Relaxed surfaces of NdFeO3 (Pnma)

Miller indices refer to the conventional cell with roughly a = 5.6 Å, b = 7.8 Å, c = 5.4 Å. A slab's termination, or an adsorbate's site, needn't be the most stable one. Unless it was free, the lattice is the bulk crystal's, which may come from another functional.

A (121) slab with H added as an adsorbate (12 Fe, 1 H, 12 Nd and 36 O atoms, net moment 1 μB), relaxed in r2SCAN+U with the first 19 atoms held:
61
Lattice="7.8342 0 0 -0.2293 11.0427 0 0 0 23.45" pbc="T T F"
O 3.868 1.762 6.746
O 7.726 3.658 6.788
O 3.979 7.288 6.808
O -0.158 9.166 6.8
O 1.992 5.335 7.391
Nd 1.989 2.856 7.592
Nd 5.81 2.773 7.679
Fe -0.101 10.759 7.747
Fe 4.01 0.168 7.767
O 6.065 0.38 7.811
Fe 0.1 5.282 7.777
Fe 3.86 5.685 7.798
Nd 2.056 8.25 7.799
O 1.926 10.627 7.802
Nd 5.94 8.062 7.85
O 5.897 5.518 8.018
O 0.206 7.082 8.739
O 3.786 3.863 8.765
O 4.2 9.411 8.769
O 0.55 1.504 8.862
O 3.498 6.705 9.382
O 7.498 9.871 9.442
O 3.8 1.047 9.472
O 0.299 4.358 9.455
O 5.977 2.652 10.048
Nd 5.94 0.112 10.303
Nd 1.854 0.065 10.444
Fe 4.02 2.713 10.438
Fe 0.109 2.708 10.481
Nd 6.175 5.38 10.53
O 5.868 7.741 10.461
Fe -0.017 8.245 10.486
Fe 3.917 8.262 10.465
O 1.954 8.73 10.498
Nd 2.128 5.338 10.647
O 2.076 2.802 10.886
O 4.253 4.356 11.481
O 0.324 6.592 11.498
O 7.736 1.122 11.553
O 4.362 9.777 11.606
O 7.538 3.924 12.116
O 7.586 9.327 12.142
O 4.235 1.549 12.153
O 3.627 7.055 12.19
O 1.898 10.999 13.025
O 2.003 5.046 13.128
Nd 5.766 8.183 13.136
Nd 1.873 8.417 13.091
Nd 2.263 2.653 13.218
Fe 4.031 5.274 13.163
Fe 0.103 5.694 13.197
O 5.893 5.813 13.162
Fe 3.99 10.785 13.205
Fe 0.1 0.048 13.281
Nd 6.012 2.592 13.274
O 6.045 0.21 13.691
O 0.158 7.29 14.148
O 4.149 3.628 14.164
O 3.852 9.164 14.157
O 0.311 2.029 14.474
H 0.29 1.772 15.4

A (121) slab with H added as an adsorbate (12 Fe, 1 H, 12 Nd and 36 O atoms, net moment 1 μB), relaxed in r2SCAN+U with the first 19 atoms held:
61
Lattice="7.8342 0 0 -0.2293 11.0427 0 0 0 23.45" pbc="T T F"
O 3.868 1.762 6.746
O 7.726 3.658 6.788
O 3.979 7.288 6.808
O -0.158 9.166 6.8
O 1.992 5.335 7.391
Nd 1.989 2.856 7.592
Nd 5.81 2.773 7.679
Fe -0.101 10.759 7.747
Fe 4.01 0.168 7.767
O 6.065 0.38 7.811
Fe 0.1 5.282 7.777
Fe 3.86 5.685 7.798
Nd 2.056 8.25 7.799
O 1.926 10.627 7.802
Nd 5.94 8.062 7.85
O 5.897 5.518 8.018
O 0.206 7.082 8.739
O 3.786 3.863 8.765
O 4.2 9.411 8.769
O 0.552 1.503 8.844
O 3.494 6.689 9.378
O 7.483 9.859 9.441
O 3.816 1.057 9.47
O 0.314 4.373 9.467
O 5.993 2.634 10.058
Nd 5.917 0.085 10.277
Nd 1.896 0.041 10.394
Fe 0.122 2.713 10.432
O 1.921 8.724 10.435
Fe 4.027 2.721 10.48
O 5.88 7.744 10.498
Fe -0.005 8.21 10.456
Fe 3.895 8.235 10.469
Nd 6.153 5.357 10.584
Nd 2.179 5.327 10.719
O 2.068 2.778 10.884
O 7.747 1.083 11.496
O 4.273 4.303 11.54
O 0.35 6.606 11.534
O 4.283 9.799 11.548
O 7.568 3.918 12.107
O 3.575 7.115 12.101
O 4.22 1.569 12.217
O 7.596 9.383 12.203
O 1.899 10.948 12.937
Nd 5.743 8.198 13.126
Nd 1.867 8.414 13.088
Fe 3.947 10.79 13.148
Fe 0.099 0.106 13.151
Nd 2.149 2.641 13.222
Fe 0.088 5.722 13.24
O 5.893 5.806 13.193
Nd 6.088 2.556 13.265
O 2.002 5.029 13.251
Fe 3.987 5.369 13.27
O 6.047 0.097 13.532
O 0.282 1.765 14.144
O 3.84 9.175 14.133
O 0.138 7.326 14.17
O 4.164 3.435 14.478
H 4.133 3.663 15.411

A (121) slab with H added as an adsorbate (12 Fe, 1 H, 12 Nd and 36 O atoms, net moment 1 μB), relaxed in r2SCAN+U with the first 19 atoms held:
61
Lattice="7.8342 0 0 -0.2293 11.0427 0 0 0 23.45" pbc="T T F"
O 3.868 1.762 6.746
O 7.726 3.658 6.788
O 3.979 7.288 6.808
O -0.158 9.166 6.8
O 1.992 5.335 7.391
Nd 1.989 2.856 7.592
Nd 5.81 2.773 7.679
Fe -0.101 10.759 7.747
Fe 4.01 0.168 7.767
O 6.065 0.38 7.811
Fe 0.1 5.282 7.777
Fe 3.86 5.685 7.798
Nd 2.056 8.25 7.799
O 1.926 10.627 7.802
Nd 5.94 8.062 7.85
O 5.897 5.518 8.018
O 0.206 7.082 8.739
O 3.786 3.863 8.765
O 4.2 9.411 8.769
O 0.555 1.505 8.849
O 3.512 6.684 9.383
O 3.804 1.064 9.461
O 0.321 4.377 9.478
O 7.492 9.862 9.454
O 5.991 2.631 10.02
Nd 5.912 0.115 10.275
Nd 1.884 0.069 10.393
Fe 3.912 8.235 10.442
Fe 0.113 2.721 10.469
Fe 4.031 2.723 10.484
Nd 6.118 5.366 10.534
O 5.894 7.755 10.485
Fe 0.002 8.223 10.47
O 1.94 8.721 10.462
Nd 2.204 5.313 10.749
O 2.064 2.772 10.931
O 7.74 1.062 11.489
O 4.262 4.344 11.49
O 0.366 6.642 11.593
O 4.318 9.766 11.565
O 7.427 3.928 12.071
O 3.636 7.076 12.125
O 4.294 1.53 12.157
O 7.629 9.349 12.257
O 1.94 10.941 12.913
Nd 1.952 8.421 13.035
Fe 0.076 5.568 13.136
Nd 5.695 8.235 13.086
Fe 3.971 10.802 13.141
Fe 0.12 0.134 13.166
O 1.893 4.964 13.203
Nd 2.285 2.624 13.311
O 5.983 5.899 13.261
Nd 6.036 2.543 13.378
Fe 4.129 5.227 13.367
O 6.061 0.063 13.575
O 3.832 9.181 14.138
O 0.331 1.746 14.164
O 4.184 3.514 14.312
O 0.251 7.326 14.344
H 0.285 7.144 15.288

A (121) slab with H added as an adsorbate (12 Fe, 1 H, 12 Nd and 36 O atoms, net moment 1 μB), relaxed in r2SCAN+U with the first 19 atoms held:
61
Lattice="7.8342 0 0 -0.2293 11.0427 0 0 0 23.45" pbc="T T F"
O 3.868 1.762 6.746
O 7.726 3.658 6.788
O 3.979 7.288 6.808
O -0.158 9.166 6.8
O 1.992 5.335 7.391
Nd 1.989 2.856 7.592
Nd 5.81 2.773 7.679
Fe -0.101 10.759 7.747
Fe 4.01 0.168 7.767
O 6.065 0.38 7.811
Fe 0.1 5.282 7.777
Fe 3.86 5.685 7.798
Nd 2.056 8.25 7.799
O 1.926 10.627 7.802
Nd 5.94 8.062 7.85
O 5.897 5.518 8.018
O 0.206 7.082 8.739
O 3.786 3.863 8.765
O 4.2 9.411 8.769
O 0.552 1.492 8.853
O 3.519 6.647 9.427
O 7.47 9.845 9.442
O 3.797 1.037 9.48
O 0.315 4.342 9.451
O 5.979 2.622 10.025
Nd 5.888 0.053 10.265
Nd 1.853 0.037 10.395
Fe 0.015 8.179 10.414
Fe 0.1 2.688 10.473
Fe 4.03 2.703 10.453
Nd 6.163 5.345 10.546
Fe 3.914 8.205 10.502
O 1.885 8.736 10.524
O 5.954 7.697 10.59
Nd 2.146 5.279 10.677
O 2.075 2.741 10.91
O 7.708 1.048 11.513
O 4.249 4.336 11.507
O 0.391 6.601 11.539
O 4.348 9.714 11.679
O 7.518 3.892 12.052
O 4.318 1.56 12.156
O 7.599 9.432 12.292
O 3.637 6.984 12.413
Nd 1.843 8.401 13.022
O 1.984 10.946 12.976
Nd 5.833 8.102 13.071
Fe 3.994 10.883 13.094
Fe 0.06 0.139 13.205
O 1.959 4.953 13.169
Fe 4.041 5.233 13.221
Fe 0.135 5.659 13.211
O 5.959 5.728 13.184
Nd 2.246 2.611 13.275
Nd 6.072 2.618 13.362
O 6.011 0.143 13.698
O 0.165 7.293 14.132
O 0.324 1.765 14.177
O 4.171 3.623 14.241
O 3.862 9.145 14.328
H 3.935 9.366 15.26

A (121) slab with H added as an adsorbate (12 Fe, 1 H, 12 Nd and 36 O atoms, net moment 1 μB), relaxed in r2SCAN+U with the first 19 atoms held:
61
Lattice="7.8342 0 0 -0.2293 11.0427 0 0 0 23.45" pbc="T T F"
O 3.868 1.762 6.746
O 7.726 3.658 6.788
O 3.979 7.288 6.808
O -0.158 9.166 6.8
O 1.992 5.335 7.391
Nd 1.989 2.856 7.592
Nd 5.81 2.773 7.679
Fe -0.101 10.759 7.747
Fe 4.01 0.168 7.767
O 6.065 0.38 7.811
Fe 0.1 5.282 7.777
Fe 3.86 5.685 7.798
Nd 2.056 8.25 7.799
O 1.926 10.627 7.802
Nd 5.94 8.062 7.85
O 5.897 5.518 8.018
O 0.206 7.082 8.739
O 3.786 3.863 8.765
O 4.2 9.411 8.769
O 0.564 1.504 8.862
O 3.511 6.69 9.394
O 7.48 9.87 9.443
O 3.801 1.047 9.476
O 0.316 4.357 9.456
O 5.993 2.665 10.02
Nd 5.874 0.077 10.331
Nd 1.856 0.064 10.407
Fe 0.006 8.224 10.428
Fe 0.101 2.711 10.479
Fe 4.043 2.714 10.473
Nd 6.17 5.365 10.541
O 5.898 7.743 10.475
Fe 3.92 8.243 10.473
O 1.952 8.726 10.457
Nd 2.142 5.311 10.666
O 2.071 2.772 10.918
O 7.714 1.08 11.523
O 4.241 4.389 11.476
O 0.361 6.634 11.508
O 4.364 9.689 11.652
O 4.346 1.627 12.128
O 7.496 3.94 12.088
O 3.623 7.056 12.208
O -0.193 9.411 12.168
Nd 1.862 8.416 13.029
O 1.951 10.929 12.977
O 1.983 5.035 13.149
O 5.922 5.864 13.135
Nd 5.823 8.235 13.075
Fe 0.123 0.158 13.208
Fe 4.061 5.283 13.177
Fe 0.111 5.712 13.195
Fe 3.973 10.897 13.234
Nd 2.291 2.656 13.269
Nd 6.092 2.579 13.368
O 6.091 0.041 13.675
O 0.166 7.334 14.122
O 0.366 1.797 14.172
O 4.217 3.685 14.21
O 3.844 8.995 14.387
H 3.863 9.197 15.326

A (121) slab with H added as an adsorbate (12 Fe, 1 H, 12 Nd and 36 O atoms, net moment 1 μB), relaxed in r2SCAN+U with the first 19 atoms held:
61
Lattice="7.8342 0 0 -0.2293 11.0427 0 0 0 23.45" pbc="T T F"
O 3.868 1.762 6.746
O 7.726 3.658 6.788
O 3.979 7.288 6.808
O -0.158 9.166 6.8
O 1.992 5.335 7.391
Nd 1.989 2.856 7.592
Nd 5.81 2.773 7.679
Fe -0.101 10.759 7.747
Fe 4.01 0.168 7.767
O 6.065 0.38 7.811
Fe 0.1 5.282 7.777
Fe 3.86 5.685 7.798
Nd 2.056 8.25 7.799
O 1.926 10.627 7.802
Nd 5.94 8.062 7.85
O 5.897 5.518 8.018
O 0.206 7.082 8.739
O 3.786 3.863 8.765
O 4.2 9.411 8.769
O 0.54 1.523 8.864
O 3.484 6.709 9.389
O 3.805 1.062 9.475
O 0.31 4.364 9.458
O 7.499 9.921 9.473
O 5.982 2.663 10.034
Nd 5.927 0.134 10.265
Nd 1.854 0.081 10.409
Fe 4.021 2.755 10.444
Fe 0.108 2.731 10.475
Nd 6.178 5.405 10.521
Fe -0.008 8.271 10.46
Fe 3.911 8.27 10.472
O 5.808 7.731 10.553
O 2.023 8.802 10.551
Nd 2.108 5.363 10.66
O 2.073 2.784 10.903
O 7.712 1.115 11.547
O 4.235 4.403 11.472
O 0.332 6.656 11.539
O 4.413 9.781 11.676
O 4.318 1.62 12.147
O 7.532 3.954 12.078
O 3.612 7.077 12.28
O 7.613 9.525 12.37
Nd 5.856 8.155 13.048
Nd 1.814 8.458 13.029
O 2.013 11.017 12.995
O 1.976 5.052 13.144
Fe 3.996 10.949 13.08
Fe 0.045 0.218 13.249
Fe 4.023 5.301 13.176
Fe 0.116 5.704 13.204
O 5.918 5.795 13.17
Nd 2.227 2.685 13.265
Nd 6.061 2.689 13.367
O 5.986 0.24 13.737
O 0.149 7.331 14.138
O 0.322 1.844 14.204
O 4.151 3.695 14.212
O 3.877 9.175 14.294
H 3.942 9.449 15.212

A (121) slab with H added as an adsorbate (12 Fe, 1 H, 12 Nd and 36 O atoms, net moment 1 μB), relaxed in r2SCAN+U with the first 19 atoms held:
61
Lattice="7.8342 0 0 -0.2293 11.0427 0 0 0 23.45" pbc="T T F"
O 3.868 1.762 6.746
O 7.726 3.658 6.788
O 3.979 7.288 6.808
O -0.158 9.166 6.8
O 1.992 5.335 7.391
Nd 1.989 2.856 7.592
Nd 5.81 2.773 7.679
Fe -0.101 10.759 7.747
Fe 4.01 0.168 7.767
O 6.065 0.38 7.811
Fe 0.1 5.282 7.777
Fe 3.86 5.685 7.798
Nd 2.056 8.25 7.799
O 1.926 10.627 7.802
Nd 5.94 8.062 7.85
O 5.897 5.518 8.018
O 0.206 7.082 8.739
O 3.786 3.863 8.765
O 4.2 9.411 8.769
O 0.555 1.504 8.848
O 3.476 6.698 9.38
O 7.495 9.863 9.45
O 3.807 1.066 9.466
O 0.32 4.365 9.461
O 5.983 2.628 10.027
Nd 5.92 0.109 10.273
Nd 1.885 0.061 10.389
Fe 3.913 8.239 10.439
Fe 0.112 2.714 10.474
Fe 4.034 2.736 10.462
O 5.878 7.762 10.482
Fe 0 8.219 10.478
O 1.949 8.731 10.472
Nd 6.216 5.389 10.58
Nd 2.126 5.347 10.717
O 2.081 2.792 10.92
O 7.747 1.056 11.492
O 4.276 4.375 11.5
O 0.354 6.655 11.565
O 4.323 9.771 11.564
O 7.481 3.871 12.05
O 4.281 1.557 12.184
O 3.631 7.061 12.161
O 7.618 9.368 12.244
O 1.936 10.937 12.909
Nd 1.906 8.412 13.036
Nd 5.705 8.242 13.095
Fe 3.966 10.804 13.139
Fe 0.125 0.124 13.167
O 2.02 5.038 13.195
Fe 4.075 5.239 13.216
O 5.908 5.888 13.245
Nd 2.266 2.646 13.274
Fe 0.081 5.578 13.297
Nd 6.092 2.551 13.355
O 6.063 0.072 13.575
O 3.816 9.18 14.127
O 0.353 1.745 14.166
O 4.219 3.633 14.226
O 0.147 7.456 14.393
H 0.154 7.326 15.345

A (121) slab (12 Fe, 12 Nd and 36 O atoms), relaxed in r2SCAN+U with the first 19 atoms held:
60
Lattice="7.8342 0 0 -0.2293 11.0427 0 0 0 23.45" pbc="T T F"
O 3.868 1.762 6.746
O 7.726 3.658 6.788
O 3.979 7.288 6.808
O -0.158 9.166 6.8
O 1.992 5.335 7.391
Nd 1.989 2.856 7.592
Nd 5.81 2.773 7.679
Fe -0.101 10.759 7.747
Fe 4.01 0.168 7.767
O 6.065 0.38 7.811
Fe 0.1 5.282 7.777
Fe 3.86 5.685 7.798
Nd 2.056 8.25 7.799
O 1.926 10.627 7.802
Nd 5.94 8.062 7.85
O 5.897 5.518 8.018
O 0.206 7.082 8.739
O 3.786 3.863 8.765
O 4.2 9.411 8.769
O 0.555 1.504 8.849
O 3.511 6.691 9.387
O 7.494 9.865 9.445
O 3.808 1.059 9.469
O 0.302 4.357 9.456
O 5.982 2.641 10.042
Nd 5.918 0.1 10.288
Nd 1.887 0.047 10.406
Fe 0.109 2.714 10.473
Fe 4.026 2.715 10.472
Nd 6.162 5.381 10.544
O 5.881 7.76 10.479
Fe -0.006 8.234 10.473
Fe 3.912 8.237 10.474
O 1.943 8.709 10.463
Nd 2.134 5.329 10.665
O 2.071 2.788 10.904
O 7.75 1.074 11.491
O 4.243 4.368 11.481
O 0.328 6.61 11.505
O 4.314 9.777 11.564
O 7.502 3.927 12.095
O 4.27 1.564 12.184
O 3.624 7.056 12.183
O 7.617 9.394 12.206
O 1.927 10.955 12.93
O 1.986 5.05 13.139
O 5.898 5.841 13.149
Nd 1.883 8.409 13.098
Fe 0.118 0.15 13.174
Fe 4.042 5.263 13.185
Fe 0.09 5.711 13.202
Nd 5.771 8.22 13.153
Fe 3.965 10.785 13.154
Nd 2.243 2.656 13.267
Nd 6.063 2.576 13.355
O 6.061 0.096 13.561
O 0.145 7.31 14.145
O 3.847 9.181 14.142
O 0.328 1.775 14.158
O 4.183 3.668 14.203
